Relaxed surfaces of PtAs2 (C2/c)

Miller indices refer to the conventional cell with roughly a = 7.3 Å, b = 6.1 Å, c = 6.2 Å, beta = 119.9°. A slab's termination, or an adsorbate's site, needn't be the most stable one. Unless it was free, the lattice is the bulk crystal's, which may come from another functional.

A (100) slab (20 As and 10 Pt atoms), relaxed in r2SCAN:
30
Lattice="6.1587 0 0 0 6.1709 0 0 0 27.6373" pbc="T T F"
As 0.677 1.211 7.309
As 5.482 4.296 7.309
Pt 4.638 0.333 7.547
Pt 1.521 3.418 7.547
As 3.802 2.599 7.824
As 2.356 5.684 7.824
As 3.789 2.961 10.278
As 2.37 6.047 10.278
Pt 1.534 2.129 10.638
Pt 4.625 5.215 10.638
As 5.438 1.303 11.026
As 0.721 4.388 11.026
As 5.441 1.746 13.452
As 0.717 4.831 13.452
Pt 1.54 0.915 13.819
Pt 4.619 4 13.819
As 3.797 0.084 14.186
As 2.362 3.169 14.186
As 3.8 0.527 16.611
As 2.358 3.612 16.611
Pt 4.613 2.786 17
Pt 1.546 5.871 17
As 0.71 1.954 17.359
As 5.449 5.039 17.359
As 0.723 2.316 19.813
As 5.436 5.402 19.813
Pt 4.6 1.497 20.09
Pt 1.559 4.582 20.09
As 2.403 0.619 20.328
As 3.756 3.704 20.328

A (201) slab (20 As and 10 Pt atoms), relaxed in r2SCAN:
30
Lattice="6.1587 0 0 3.0793 8.6055 0 0 0 25.7471" pbc="T T F"
As 3.766 8.391 8.03
As 2.405 5.059 8.196
As 5.409 6.555 8.485
Pt 7.835 7.303 8.463
Pt 4.574 4.252 8.865
As 3.816 1.855 9.087
As 6.89 3.66 9.432
Pt 1.496 1.33 9.902
As 5.424 7.782 10.619
As 5.339 0.869 10.728
Pt 7.688 7.178 11.268
As 6.884 4.882 11.602
As 3.783 6.515 11.852
Pt 4.639 4.299 12.312
As 5.462 2.106 12.853
As 2.383 3.631 12.894
Pt 1.56 1.438 13.435
As 3.783 7.828 13.895
As 3.804 0.855 14.145
Pt 7.688 7.164 14.479
As 2.26 4.868 15.02
As 5.424 6.561 15.128
Pt 4.575 4.407 15.845
As 3.81 2.077 16.315
As 6.896 3.882 16.66
Pt 1.494 1.485 16.882
Pt 7.835 7.039 17.284
As 5.409 7.787 17.262
As 5.484 0.678 17.551
As 3.766 5.951 17.717

A (20-1) slab (16 As and 8 Pt atoms), relaxed in r2SCAN:
24
Lattice="6.1949 0 0 -3.1335 5.3439 0 0 0 27.3397" pbc="T T F"
As -1.359 5.037 7.063
Pt 4.33 2.795 7.849
As 3.81 0.461 8.212
As 0.222 2.579 8.88
Pt 2.102 4.107 9.128
As 0.919 0.28 9.263
Pt 2.847 0.234 10.818
As 3.142 2.643 10.768
As -0.676 3.166 11.105
As 4.579 0.15 12.558
Pt 0.283 1.661 12.755
As 2.163 3.182 12.97
As 1.263 0.148 14.37
Pt 3.963 3.101 14.585
As 3.621 0.699 14.781
As -0.448 3.035 16.234
Pt 1.436 4.592 16.522
As 0.303 0.72 16.572
As 2.45 2.951 18.076
Pt 2.092 0.564 18.211
As -1.408 3.513 18.459
As 4.277 0.193 19.128
Pt -0.167 1.822 19.49
As 1.512 3.393 20.277

A (111) slab (20 As and 10 Pt atoms), relaxed in r2SCAN:
30
Lattice="4.783 0 0 1.6046 8.5694 0 0 0 28.3643" pbc="T T F"
As 1.24 0.969 7.433
As 2.416 5.347 7.839
Pt 3.856 7.373 8.219
Pt 2.675 2.916 8.447
As 3.747 0.734 8.611
As 5.422 5.961 9.403
As 4.352 3.802 10.005
As 4.606 0.484 10.88
Pt 1.205 2.45 11.233
Pt 2.021 6.731 11.251
As 2.598 4.41 11.634
As 2.826 1.112 12.449
As 3.527 7.465 13.008
As 3.809 4.163 13.753
Pt 4.374 1.842 14.182
Pt 5.176 6.127 14.182
As 1.761 8.09 14.611
As 2.042 4.788 15.356
As 1.139 2.572 15.916
As 2.972 7.843 16.73
Pt 2.76 1.233 17.131
Pt 3.548 5.522 17.113
As 4.142 3.199 17.484
As 6 8.451 18.359
As 4.93 6.292 18.961
As 5.001 2.95 19.753
Pt 1.29 0.768 19.917
Pt 1.714 4.88 20.146
As 3.154 6.907 20.526
As 2.725 2.714 20.932
